Relaxed structures: Pm-3m HoHg(111) on F-43m SiC(100)

5 cells of HoHg(111) on 12 of SiC(100), with [1-21] along [001]; the film is strained by +0.9% and −2.9% in the plane and +1.0% along its normal. The learned potential PET-MAD placed the film on the substrate, for up to three pairs of terminations. DFT then relaxed up to 6 Å on each side of the interface, with the rest of the substrate held and the rest of the film rigid, and the same atoms of each slab alone.

The interface (108 C, 30 Hg, 30 Ho and 108 Si atoms), relaxed in r2SCAN+rVV10:
276
Lattice="-6.1523 -6.1523 0 6.1523 -12.3046 0 0 0 46.08" pbc="T T F"
Si 1.528 -16.909 6.639
Si -1.548 -13.832 6.639
Si 4.604 -13.832 6.639
Si 1.528 -10.756 6.639
Si -1.548 -7.68 6.639
Si 1.528 -4.604 6.639
C 1.538 -16.044 8.282
C -1.538 -14.711 8.279
C -1.538 -12.968 8.282
C 4.614 -12.968 8.282
C 1.538 -11.635 8.279
C 1.538 -9.892 8.282
C -1.538 -8.559 8.279
C -1.538 -6.816 8.282
C -4.614 -5.482 8.279
C 1.538 -5.482 8.279
C 1.538 -3.739 8.282
C -1.538 -2.406 8.279
Si 0 -18.453 9.219
Si -0.001 -15.379 9.219
Si 3.076 -15.376 9.219
Si 0 -12.3 9.219
Si 3.075 -12.302 9.219
Si -3.076 -9.224 9.219
Si -0.002 -9.226 9.219
Si 3.076 -9.224 9.219
Si -3.078 -6.15 9.219
Si 3.075 -6.15 9.219
Si 0 -6.148 9.219
Si -0.001 -3.074 9.219
C -0.082 -16.916 10.325
C 0.082 -13.84 10.323
C 2.994 -13.84 10.325
C -2.994 -10.764 10.323
C -0.082 -10.764 10.325
C 3.158 -10.764 10.323
C -3.158 -7.688 10.325
C 0.082 -7.688 10.323
C 2.994 -7.687 10.325
C -2.994 -4.611 10.323
C -0.082 -4.611 10.325
C 0.082 -1.535 10.323
Si 1.538 -16.916 11.386
Si -1.539 -13.84 11.386
Si 4.614 -13.84 11.386
Si 1.538 -10.764 11.386
Si -1.539 -7.688 11.386
Si 1.538 -4.612 11.386
Si 1.538 -13.841 11.456
Si -1.538 -10.765 11.456
Si 4.614 -10.765 11.456
Si -4.615 -7.688 11.456
Si 1.538 -7.689 11.456
Si -1.538 -4.612 11.456
C -1.538 -15.364 12.506
C 1.538 -15.394 12.506
C -1.539 -12.318 12.506
C 1.538 -12.288 12.506
C 4.614 -12.318 12.506
C -1.538 -9.212 12.506
C 1.538 -9.241 12.506
C -1.538 -6.165 12.506
C -4.615 -6.136 12.506
C 1.538 -6.135 12.506
C -1.538 -3.059 12.506
C 1.538 -3.089 12.506
Si 0 -15.381 13.592
Si 0 -12.305 13.592
Si 3.076 -12.305 13.592
Si -3.076 -9.229 13.592
Si 0 -9.228 13.592
Si 3.076 -9.229 13.592
Si -3.076 -6.152 13.592
Si 0 -6.152 13.592
Si 3.076 -6.152 13.592
Si -3.076 -3.076 13.592
Si 0 -3.076 13.592
Si 0 0 13.592
C 0 -16.919 14.679
C 0 -13.843 14.679
C 3.076 -13.843 14.679
C -3.076 -10.767 14.679
C 0 -10.767 14.679
C 3.076 -10.767 14.679
C -3.076 -7.69 14.679
C 0 -7.69 14.679
C 3.076 -7.69 14.679
C -3.076 -4.614 14.679
C 0 -4.614 14.679
C 0 -1.538 14.679
Si -1.538 -13.843 15.767
Si 1.538 -13.843 15.767
Si -1.538 -10.767 15.767
Si 1.538 -10.767 15.767
Si 4.614 -10.767 15.767
Si -4.614 -7.69 15.767
Si -1.538 -7.69 15.767
Si 1.538 -7.69 15.767
Si -4.614 -4.614 15.767
Si -1.538 -4.614 15.767
Si 1.538 -4.614 15.767
Si -1.538 -1.538 15.767
C 1.538 -15.381 16.854
C -1.538 -12.305 16.854
C 1.538 -12.305 16.854
C 4.614 -12.305 16.854
C -1.538 -9.228 16.854
C 1.538 -9.228 16.854
C 4.614 -9.228 16.854
C -4.614 -6.152 16.854
C -1.538 -6.152 16.854
C 1.538 -6.152 16.854
C -1.538 -3.076 16.854
C 1.538 -3.076 16.854
Si 0 -15.381 17.942
Si 0 -12.305 17.942
Si 3.076 -12.305 17.942
Si -3.076 -9.229 17.942
Si 0 -9.228 17.942
Si 3.076 -9.229 17.942
Si -3.076 -6.152 17.942
Si 0 -6.152 17.942
Si 3.076 -6.152 17.942
Si -3.076 -3.076 17.942
Si 0 -3.076 17.942
Si 0 0 17.942
C 0 -16.919 19.029
C 0 -13.843 19.029
C 3.076 -13.843 19.029
C -3.076 -10.767 19.029
C 0 -10.767 19.029
C 3.076 -10.767 19.029
C -3.076 -7.69 19.029
C 0 -7.69 19.029
C 3.076 -7.69 19.029
C -3.076 -4.614 19.029
C 0 -4.614 19.029
C 0 -1.538 19.029
Si -1.538 -13.843 20.117
Si 1.538 -13.843 20.117
Si -1.538 -10.767 20.117
Si 1.538 -10.767 20.117
Si 4.614 -10.767 20.117
Si -4.614 -7.69 20.117
Si -1.538 -7.69 20.117
Si 1.538 -7.69 20.117
Si -4.614 -4.614 20.117
Si -1.538 -4.614 20.117
Si 1.538 -4.614 20.117
Si -1.538 -1.538 20.117
C -1.535 -15.383 21.203
C 1.543 -15.382 21.201
C -1.546 -12.31 21.208
C 1.538 -12.305 21.209
C 4.611 -12.302 21.206
C -1.54 -9.227 21.204
C 1.529 -9.227 21.204
C -1.538 -6.152 21.206
C 1.541 -6.157 21.209
C -4.61 -6.15 21.201
C -1.527 -3.079 21.205
C 1.537 -3.078 21.207
Si 0.008 -15.381 22.289
Si -0.007 -12.307 22.291
Si 3.075 -12.306 22.302
Si -3.078 -9.227 22.297
Si -0.011 -9.23 22.304
Si 3.071 -9.229 22.28
Si -6.147 -6.155 22.284
Si -3.075 -6.152 22.3
Si 0.002 -6.152 22.297
Si 3.072 -6.16 22.311
Si -3.065 -3.08 22.284
Si 0.009 -3.08 22.31
C 0.014 -16.929 23.371
C 3.096 -13.866 23.371
C 0.013 -13.845 23.38
C -3.078 -10.762 23.386
C -0.028 -10.784 23.377
C 3.053 -10.739 23.378
C -3.096 -7.694 23.38
C -0.01 -7.678 23.387
C 3.081 -7.729 23.398
C -3.053 -4.6 23.383
C 0.021 -4.632 23.398
C 0 -1.52 23.381
Si 4.602 -10.759 24.425
Si -1.523 -13.849 24.482
Si 1.574 -13.837 24.462
Si -1.559 -10.773 24.501
Si 1.495 -10.774 24.473
Si -4.633 -7.685 24.491
Si -1.565 -7.68 24.477
Si 1.525 -7.724 24.486
Si -4.585 -4.603 24.466
Si -1.512 -4.601 24.499
Si 1.564 -4.622 24.509
Si -1.524 -1.542 24.489
C 1.561 -12.317 25.517
C 4.521 -12.284 25.492
C -1.597 -9.219 25.527
C 1.693 -6.191 25.533
C -1.405 -15.427 25.578
C 1.57 -15.391 25.574
C -1.519 -12.341 25.582
C 1.364 -9.261 25.566
C -4.588 -6.158 25.573
C -1.551 -6.138 25.565
C -1.464 -3.065 25.567
C 1.471 -3.068 25.568
Si 0.084 -14.846 26.468
Si 3.038 -12.195 26.627
Si -3.077 -5.892 26.617
Si -0.139 -9.159 26.677
Si 3.158 -6.455 26.655
Si 0.007 -3.168 26.741
Ho -0.126 -17.703 26.944
Ho 0.145 -6.26 27.13
Ho 0.08 -11.979 27.249
Hg 2.996 -9.387 27.151
Ho -3.147 -8.886 27.182
Ho -2.926 -2.961 27.294
Hg -0.351 -1.374 28.944
Hg 0.655 -14.684 29.009
Hg -2.897 -11.247 28.978
Hg -2.049 -6.402 29.069
Ho 2.99 -12.277 29.53
Ho -0.532 -9.089 29.566
Ho 3.848 -8.008 29.582
Ho 0.341 -4.136 29.731
Ho -4.592 -5.26 29.891
Hg -0.013 -11.966 30.552
Hg -2.458 -3.061 30.68
Hg -3.748 -8.268 30.815
Hg 1.296 -6.942 30.88
Hg 4.941 -10.511 31.014
Ho 0.909 -14.623 31.938
Ho -2.77 -11.032 31.942
Ho 1.982 -9.871 31.956
Ho -1.62 -6.122 31.974
Ho -0.415 -1.212 31.971
Hg -2.008 -13.887 32.941
Hg 2.914 -12.657 32.941
Hg -0.778 -8.966 32.941
Hg -4.469 -5.274 32.941
Hg 0.453 -4.044 32.941
Ho 0.042 -11.837 34.008
Ho 4.964 -10.606 34.008
Ho -3.649 -8.145 34.008
Ho 1.273 -6.915 34.008
Ho -2.418 -3.223 34.008
Hg 0.872 -14.694 35.1
Hg -2.819 -11.003 35.1
Hg 2.103 -9.773 35.1
Hg -1.588 -6.081 35.1
Hg -0.358 -1.159 35.1
Ho -1.986 -13.867 36.173
Ho 2.936 -12.636 36.173
Ho -0.755 -8.945 36.173
Ho -4.447 -5.253 36.173
Ho 0.475 -4.023 36.173
Hg 0.082 -11.8 37.335
Hg 5.004 -10.569 37.335
Hg -3.609 -8.108 37.335
Hg 1.313 -6.878 37.335
Hg -2.378 -3.186 37.335
Ho 0.914 -14.662 38.344
Ho -2.778 -10.971 38.344
Ho 2.144 -9.741 38.344
Ho -1.547 -6.049 38.344
Ho -0.317 -1.127 38.344
Hg -1.921 -13.802 39.238
Hg 3.001 -12.572 39.238
Hg -0.69 -8.88 39.238
Hg -4.382 -5.189 39.238
Hg 0.54 -3.958 39.238

The strained slab of Pm-3m HoHg(111) alone (30 Hg and 30 Ho atoms), relaxed in r2SCAN+rVV10:
60
Lattice="-6.1523 -6.1523 0 6.1523 -12.3046 0 0 0 25.6" pbc="T T F"
Ho -0.007 -11.932 7.211
Ho 4.915 -10.702 7.211
Ho -3.698 -8.241 7.211
Ho 1.224 -7.01 7.211
Ho -2.467 -3.319 7.211
Hg 0.828 -14.781 7.949
Hg -2.864 -11.09 7.949
Hg 2.058 -9.859 7.949
Hg -1.633 -6.168 7.949
Hg -0.403 -1.246 7.949
Ho -2.05 -13.968 9.149
Ho 2.872 -12.737 9.149
Ho -0.82 -9.046 9.149
Ho -4.511 -5.354 9.149
Ho 0.411 -4.124 9.149
Hg 0.009 -11.895 10.271
Hg 4.931 -10.665 10.271
Hg -3.682 -8.204 10.271
Hg 1.24 -6.973 10.271
Hg -2.452 -3.282 10.271
Ho 0.846 -14.751 11.31
Ho -2.845 -11.059 11.31
Ho 2.077 -9.829 11.31
Ho -1.615 -6.138 11.31
Ho -0.384 -1.216 11.31
Hg -2.008 -13.917 12.338
Hg 2.914 -12.686 12.338
Hg -0.777 -8.995 12.338
Hg -4.468 -5.304 12.338
Hg 0.453 -4.073 12.338
Ho 0.043 -11.866 13.406
Ho 4.965 -10.636 13.406
Ho -3.648 -8.175 13.406
Ho 1.274 -6.944 13.406
Ho -2.418 -3.253 13.406
Hg 0.873 -14.724 14.498
Hg -2.818 -11.033 14.498
Hg 2.103 -9.802 14.498
Hg -1.588 -6.111 14.498
Hg -0.357 -1.189 14.498
Ho -1.985 -13.896 15.57
Ho 2.937 -12.666 15.57
Ho -0.755 -8.974 15.57
Ho -4.446 -5.283 15.57
Ho 0.476 -4.052 15.57
Hg 0.083 -11.829 16.732
Hg 5.005 -10.599 16.732
Hg -3.608 -8.138 16.732
Hg 1.314 -6.907 16.732
Hg -2.378 -3.216 16.732
Ho 0.914 -14.692 17.741
Ho -2.777 -11.001 17.741
Ho 2.145 -9.77 17.741
Ho -1.547 -6.079 17.741
Ho -0.316 -1.157 17.741
Hg -1.92 -13.832 18.635
Hg 3.002 -12.601 18.635
Hg -0.69 -8.91 18.635
Hg -4.381 -5.218 18.635
Hg 0.541 -3.988 18.635

The interface (108 C, 30 Hg, 30 Ho and 108 Si atoms), relaxed in r2SCAN+rVV10:
276
Lattice="-6.1523 -6.1523 0 6.1523 -12.3046 0 0 0 46.08" pbc="T T F"
C -1.539 -15.346 6.805
C 1.537 -12.27 6.805
C -1.54 -9.193 6.805
C -4.616 -6.117 6.805
C 1.537 -6.117 6.805
C -1.54 -3.041 6.805
Si -0.267 -15.376 7.963
Si 0.263 -12.301 7.964
Si 2.809 -12.3 7.963
Si -2.814 -9.225 7.964
Si -0.267 -9.224 7.963
Si 3.339 -9.225 7.964
Si -5.89 -6.149 7.964
Si -3.343 -6.148 7.963
Si 0.263 -6.149 7.964
Si 2.809 -6.148 7.963
Si -2.813 -3.073 7.964
Si -0.267 -3.072 7.963
C -0.004 -16.916 9.013
C 0.003 -13.84 9.013
C 3.072 -13.84 9.013
C -3.073 -10.764 9.013
C -0.004 -10.764 9.013
C 3.079 -10.764 9.013
C -3.08 -7.688 9.013
C 0.003 -7.688 9.013
C 3.072 -7.688 9.013
C -3.073 -4.612 9.013
C -0.004 -4.612 9.013
C 0.003 -1.536 9.013
Si 1.539 -16.906 10.111
Si 1.539 -13.851 10.114
Si -1.538 -13.829 10.111
Si 4.615 -13.829 10.111
Si -1.537 -10.775 10.114
Si 1.538 -10.753 10.111
Si 4.615 -10.775 10.114
Si -4.614 -7.699 10.114
Si -1.538 -7.677 10.111
Si 1.539 -7.699 10.114
Si -1.538 -4.623 10.114
Si 1.538 -4.601 10.111
C 1.538 -15.379 11.191
C -1.538 -12.303 11.191
C 1.537 -12.303 11.186
C 4.614 -12.303 11.191
C -1.54 -9.227 11.186
C 1.538 -9.227 11.191
C 4.613 -9.227 11.186
C -4.616 -6.151 11.186
C -1.538 -6.151 11.191
C 1.537 -6.151 11.186
C -1.54 -3.075 11.186
C 1.538 -3.075 11.191
Si -0.002 -15.38 12.282
Si 0 -12.304 12.283
Si 3.074 -12.304 12.282
Si -3.076 -9.228 12.283
Si -0.002 -9.228 12.282
Si 3.076 -9.228 12.283
Si -3.078 -6.152 12.282
Si 0 -6.152 12.283
Si 3.074 -6.152 12.282
Si -3.076 -3.076 12.283
Si -0.002 -3.076 12.282
Si 0 0 12.283
C 0 -16.919 13.362
C 0 -13.843 13.362
C 3.076 -13.843 13.362
C -3.076 -10.767 13.362
C 0 -10.767 13.362
C 3.076 -10.767 13.362
C -3.076 -7.69 13.362
C 0 -7.69 13.362
C 3.076 -7.69 13.362
C -3.076 -4.614 13.362
C 0 -4.614 13.362
C 0 -1.538 13.362
Si -1.538 -13.843 14.449
Si 1.538 -13.843 14.449
Si -1.538 -10.767 14.449
Si 1.538 -10.767 14.449
Si 4.614 -10.767 14.449
Si -4.614 -7.69 14.449
Si -1.538 -7.69 14.449
Si 1.538 -7.69 14.449
Si -4.614 -4.614 14.449
Si -1.538 -4.614 14.449
Si 1.538 -4.614 14.449
Si -1.538 -1.538 14.449
C 1.538 -15.381 15.537
C -1.538 -12.305 15.537
C 1.538 -12.305 15.537
C 4.614 -12.305 15.537
C -1.538 -9.228 15.537
C 1.538 -9.228 15.537
C 4.614 -9.228 15.537
C -4.614 -6.152 15.537
C -1.538 -6.152 15.537
C 1.538 -6.152 15.537
C -1.538 -3.076 15.537
C 1.538 -3.076 15.537
Si 0 -15.381 16.624
Si 0 -12.305 16.624
Si 3.076 -12.305 16.624
Si -3.076 -9.229 16.624
Si 0 -9.228 16.624
Si 3.076 -9.229 16.624
Si -3.076 -6.152 16.624
Si 0 -6.152 16.624
Si 3.076 -6.152 16.624
Si -3.076 -3.076 16.624
Si 0 -3.076 16.624
Si 0 0 16.624
C 0 -16.919 17.712
C 0 -13.843 17.712
C 3.076 -13.843 17.712
C -3.076 -10.767 17.712
C 0 -10.767 17.712
C 3.076 -10.767 17.712
C -3.076 -7.69 17.712
C 0 -7.69 17.712
C 3.076 -7.69 17.712
C -3.076 -4.614 17.712
C 0 -4.614 17.712
C 0 -1.538 17.712
Si -1.538 -13.843 18.8
Si 1.538 -13.843 18.8
Si -1.538 -10.767 18.8
Si 1.538 -10.767 18.8
Si 4.614 -10.767 18.8
Si -4.614 -7.69 18.8
Si -1.538 -7.69 18.8
Si 1.538 -7.69 18.8
Si -4.614 -4.614 18.8
Si -1.538 -4.614 18.8
Si 1.538 -4.614 18.8
Si -1.538 -1.538 18.8
C 1.538 -15.381 19.887
C -1.538 -12.305 19.887
C 1.538 -12.305 19.887
C 4.614 -12.305 19.887
C -1.538 -9.228 19.887
C 1.538 -9.228 19.887
C 4.614 -9.228 19.887
C -4.614 -6.152 19.887
C -1.538 -6.152 19.887
C 1.538 -6.152 19.887
C -1.538 -3.076 19.887
C 1.538 -3.076 19.887
Si 0.004 -18.449 20.967
Si 0.002 -15.381 20.979
Si 0.003 -12.304 20.971
Si 3.071 -12.299 20.972
Si -3.074 -9.227 20.98
Si 0.003 -9.226 20.985
Si 3.07 -9.223 20.984
Si -3.068 -6.15 20.976
Si -0.003 -6.158 20.979
Si 3.069 -6.159 20.981
Si -3.078 -3.08 20.975
Si 0 -3.082 20.977
C 0.014 -1.525 22.035
C 0.013 -16.92 22.073
C -0.009 -13.835 22.058
C 3.061 -13.838 22.052
C -3.087 -10.775 22.059
C 0.015 -10.776 22.069
C 3.07 -10.762 22.067
C -3.049 -7.683 22.066
C 0.003 -7.689 22.077
C 3.059 -7.692 22.091
C -3.071 -4.615 22.066
C -0.02 -4.629 22.068
Si 1.522 -13.844 23.143
Si 4.62 -13.834 23.094
Si -1.537 -10.786 23.121
Si 4.614 -10.759 23.14
Si -4.592 -7.666 23.124
Si 1.511 -4.629 23.149
Si -1.542 -13.834 23.158
Si 1.547 -10.769 23.183
Si -1.519 -7.675 23.187
Si 1.513 -7.683 23.205
Si -4.589 -4.63 23.167
Si -1.551 -4.625 23.186
C -1.513 -15.377 24.223
C 1.541 -15.378 24.227
C -1.564 -12.293 24.244
C 4.623 -12.307 24.182
C -1.514 -9.268 24.211
C 1.525 -3.053 24.156
C -1.53 -3.033 24.195
C 1.533 -12.326 24.278
C 1.513 -9.242 24.3
C -4.568 -6.161 24.262
C -1.555 -6.158 24.32
C 1.514 -6.147 24.292
Si -3.074 -9.295 25.189
Si 0.043 -15.481 25.33
Si 3.073 -15.225 25.276
Si 3.133 -12.502 25.287
Si -0.065 -12.222 25.326
Si 3.115 -9.105 25.303
Si -6.13 -6.159 25.264
Si 0.013 -2.925 25.284
Si -3.086 -12.255 25.404
Si -0.07 -9.445 25.4
Si -0.014 -5.954 25.411
Si -3.096 -6.288 25.523
C 0.054 -4.415 26.426
C -0.174 -16.976 26.457
C -3.179 -8 26.497
C 3.168 -7.637 26.502
C 3.192 -13.896 26.582
C 0.037 -10.886 26.646
Hg -0.931 -7.598 27.314
Ho -1.908 -4.051 27.503
Ho 1.334 -12.73 27.601
Ho -4.168 -10.062 27.572
Ho 1.55 -8.936 27.648
Ho -1.319 -15.071 27.731
Ho 4.904 -12.537 27.717
Hg 1.134 -16.616 28.463
Ho -3.544 -6.971 28.544
Hg 3.115 -6.567 28.815
Ho -0.926 -10.54 28.971
Hg 0.038 -2.388 29.17
Hg 3.017 -10.89 29.287
Ho 0.147 -6.105 29.681
Ho 2.784 -14.618 29.893
Hg -0.183 -13.541 30.277
Hg -3.792 -9.933 30.674
Hg 1.16 -8.897 30.779
Hg -2.515 -5.183 30.817
Hg 4.832 -12.576 30.926
Ho 0.584 -16.58 31.533
Ho 3.262 -6.807 31.693
Ho 1.81 -11.735 31.83
Ho -1.768 -8.072 31.763
Ho -0.45 -3.103 31.904
Hg 2.764 -14.558 32.811
Hg -0.928 -10.866 32.811
Hg 3.994 -9.636 32.811
Hg -4.619 -7.175 32.811
Hg 0.303 -5.944 32.811
Ho -0.107 -13.737 33.878
Ho 4.814 -12.507 33.878
Ho -3.799 -10.046 33.878
Ho 1.123 -8.816 33.878
Ho -2.568 -5.124 33.878
Hg 0.722 -16.595 34.97
Hg 1.953 -11.673 34.97
Hg -1.739 -7.982 34.97
Hg 3.183 -6.752 34.97
Hg -0.508 -3.06 34.97
Ho 2.786 -14.537 36.043
Ho -0.905 -10.845 36.043
Ho 4.016 -9.615 36.043
Ho -4.597 -7.154 36.043
Ho 0.325 -5.924 36.043
Hg -0.068 -13.7 37.204
Hg 4.854 -12.47 37.204
Hg -3.759 -10.009 37.204
Hg 1.163 -8.778 37.204
Hg -2.529 -5.087 37.204
Ho 0.764 -16.563 38.213
Ho 1.994 -11.642 38.213
Ho -1.697 -7.95 38.213
Ho 3.224 -6.72 38.213
Ho -0.467 -3.028 38.213
Hg 2.851 -14.472 39.108
Hg -0.84 -10.781 39.108
Hg 4.082 -9.55 39.108
Hg -4.532 -7.09 39.108
Hg 0.39 -5.859 39.108

The slab of F-43m SiC(100) alone (108 C and 108 Si atoms), relaxed in r2SCAN+rVV10:
216
Lattice="-6.1523 -6.1523 0 6.1523 -12.3046 0 0 0 33.6" pbc="T T F"
C -1.539 -15.346 6.981
C 1.537 -12.27 6.981
C -1.54 -9.193 6.981
C -4.616 -6.117 6.981
C 1.537 -6.117 6.981
C -1.54 -3.041 6.981
Si -0.267 -15.376 8.138
Si 0.263 -12.301 8.139
Si 2.809 -12.3 8.138
Si -2.814 -9.225 8.139
Si -0.267 -9.224 8.138
Si 3.339 -9.225 8.139
Si -5.89 -6.149 8.139
Si -3.343 -6.148 8.138
Si 0.263 -6.149 8.139
Si 2.809 -6.148 8.138
Si -2.813 -3.073 8.139
Si -0.267 -3.072 8.138
C -0.004 -16.916 9.188
C 0.003 -13.84 9.188
C 3.072 -13.84 9.188
C -3.073 -10.764 9.188
C -0.004 -10.764 9.188
C 3.079 -10.764 9.188
C -3.08 -7.688 9.188
C 0.003 -7.688 9.188
C 3.072 -7.688 9.188
C -3.073 -4.612 9.188
C -0.004 -4.612 9.188
C 0.003 -1.536 9.188
Si 1.539 -16.906 10.287
Si 1.539 -13.851 10.289
Si -1.538 -13.829 10.287
Si 4.615 -13.829 10.287
Si -1.537 -10.775 10.289
Si 1.538 -10.753 10.287
Si 4.615 -10.775 10.289
Si -4.614 -7.699 10.289
Si -1.538 -7.677 10.287
Si 1.539 -7.699 10.289
Si -1.538 -4.623 10.289
Si 1.538 -4.601 10.287
C 1.538 -15.379 11.367
C -1.538 -12.303 11.367
C 1.537 -12.303 11.361
C 4.614 -12.303 11.367
C -1.54 -9.227 11.361
C 1.538 -9.227 11.367
C 4.613 -9.227 11.361
C -4.616 -6.151 11.361
C -1.538 -6.151 11.367
C 1.537 -6.151 11.361
C -1.54 -3.075 11.361
C 1.538 -3.075 11.367
Si -0.002 -15.38 12.457
Si 0 -12.304 12.458
Si 3.074 -12.304 12.457
Si -3.076 -9.228 12.458
Si -0.002 -9.228 12.457
Si 3.076 -9.228 12.458
Si -3.078 -6.152 12.457
Si 0 -6.152 12.458
Si 3.074 -6.152 12.457
Si -3.076 -3.076 12.458
Si -0.002 -3.076 12.457
Si 0 0 12.458
C 0 -16.919 13.537
C 0 -13.843 13.537
C 3.076 -13.843 13.537
C -3.076 -10.767 13.537
C 0 -10.767 13.537
C 3.076 -10.767 13.537
C -3.076 -7.69 13.537
C 0 -7.69 13.537
C 3.076 -7.69 13.537
C -3.076 -4.614 13.537
C 0 -4.614 13.537
C 0 -1.538 13.537
Si -1.538 -13.843 14.624
Si 1.538 -13.843 14.624
Si -1.538 -10.767 14.624
Si 1.538 -10.767 14.624
Si 4.614 -10.767 14.624
Si -4.614 -7.69 14.624
Si -1.538 -7.69 14.624
Si 1.538 -7.69 14.624
Si -4.614 -4.614 14.624
Si -1.538 -4.614 14.624
Si 1.538 -4.614 14.624
Si -1.538 -1.538 14.624
C 1.538 -15.381 15.712
C -1.538 -12.305 15.712
C 1.538 -12.305 15.712
C 4.614 -12.305 15.712
C -1.538 -9.228 15.712
C 1.538 -9.228 15.712
C 4.614 -9.228 15.712
C -4.614 -6.152 15.712
C -1.538 -6.152 15.712
C 1.538 -6.152 15.712
C -1.538 -3.076 15.712
C 1.538 -3.076 15.712
Si 0 -15.381 16.799
Si 0 -12.305 16.799
Si 3.076 -12.305 16.799
Si -3.076 -9.229 16.799
Si 0 -9.228 16.799
Si 3.076 -9.229 16.799
Si -3.076 -6.152 16.799
Si 0 -6.152 16.799
Si 3.076 -6.152 16.799
Si -3.076 -3.076 16.799
Si 0 -3.076 16.799
Si 0 0 16.799
C 0 -16.919 17.887
C 0 -13.843 17.887
C 3.076 -13.843 17.887
C -3.076 -10.767 17.887
C 0 -10.767 17.887
C 3.076 -10.767 17.887
C -3.076 -7.69 17.887
C 0 -7.69 17.887
C 3.076 -7.69 17.887
C -3.076 -4.614 17.887
C 0 -4.614 17.887
C 0 -1.538 17.887
Si -1.538 -13.843 18.975
Si 1.538 -13.843 18.975
Si -1.538 -10.767 18.975
Si 1.538 -10.767 18.975
Si 4.614 -10.767 18.975
Si -4.614 -7.69 18.975
Si -1.538 -7.69 18.975
Si 1.538 -7.69 18.975
Si -4.614 -4.614 18.975
Si -1.538 -4.614 18.975
Si 1.538 -4.614 18.975
Si -1.538 -1.538 18.975
C 1.538 -15.381 20.062
C -1.538 -12.305 20.062
C 1.538 -12.305 20.062
C 4.614 -12.305 20.062
C -1.538 -9.228 20.062
C 1.538 -9.228 20.062
C 4.614 -9.228 20.062
C -4.614 -6.152 20.062
C -1.538 -6.152 20.062
C 1.538 -6.152 20.062
C -1.538 -3.076 20.062
C 1.538 -3.076 20.062
Si 3.071 -12.306 21.15
Si -3.075 -6.15 21.15
Si -6.15 -6.149 21.15
Si 0.002 -3.079 21.15
Si 0.001 -15.39 21.153
Si 3.071 -15.381 21.151
Si 0.001 -12.302 21.154
Si -3.073 -9.226 21.151
Si 0.002 -9.232 21.155
Si 3.074 -9.229 21.155
Si 3.076 -6.152 21.156
Si 0.002 -6.143 21.154
C -0.009 -16.921 22.244
C 0.009 -13.848 22.237
C 3.054 -13.843 22.235
C -3.078 -10.764 22.24
C -0.006 -10.768 22.247
C 3.08 -10.768 22.237
C -3.072 -7.687 22.235
C 0.015 -7.684 22.24
C -3.076 -4.614 22.235
C -0.002 -4.611 22.245
C 0.007 -1.538 22.226
C 3.073 -7.692 22.25
Si -1.524 -13.854 23.315
Si 4.608 -13.844 23.287
Si -1.547 -10.768 23.343
Si 1.547 -10.765 23.317
Si 4.608 -10.785 23.348
Si -4.607 -7.688 23.329
Si -1.523 -7.678 23.308
Si -4.614 -4.634 23.32
Si -1.545 -4.594 23.339
Si 1.539 -4.594 23.329
Si 1.526 -13.854 23.364
Si 1.534 -7.68 23.362
C -1.533 -15.372 24.424
C 1.535 -15.436 24.438
C -1.533 -12.342 24.41
C 1.542 -12.274 24.427
C 4.601 -12.346 24.382
C 1.534 -9.257 24.428
C -4.608 -9.238 24.417
C -1.533 -9.193 24.407
C -1.534 -6.156 24.418
C -4.614 -6.138 24.413
C 1.531 -6.101 24.444
C -1.55 -3.039 24.379
Si -0.007 -15.668 25.496
Si 3.097 -15.173 25.489
Si 3.096 -12.527 25.49
Si -0.002 -12.08 25.487
Si -0.008 -9.447 25.493
Si -3.067 -8.986 25.463
Si 3.079 -9.002 25.484
Si -3.077 -6.382 25.459
Si 3.087 -6.381 25.488
Si -0.014 -5.872 25.5
Si -0.006 -3.005 25.528
Si -0.007 -0.069 25.528
C -0.522 -17.071 26.439
C -0.52 -4.463 26.435
C 2.651 -13.851 26.54
C -0.481 -10.766 26.537
C 2.648 -7.691 26.548
C -3.449 -7.684 26.555
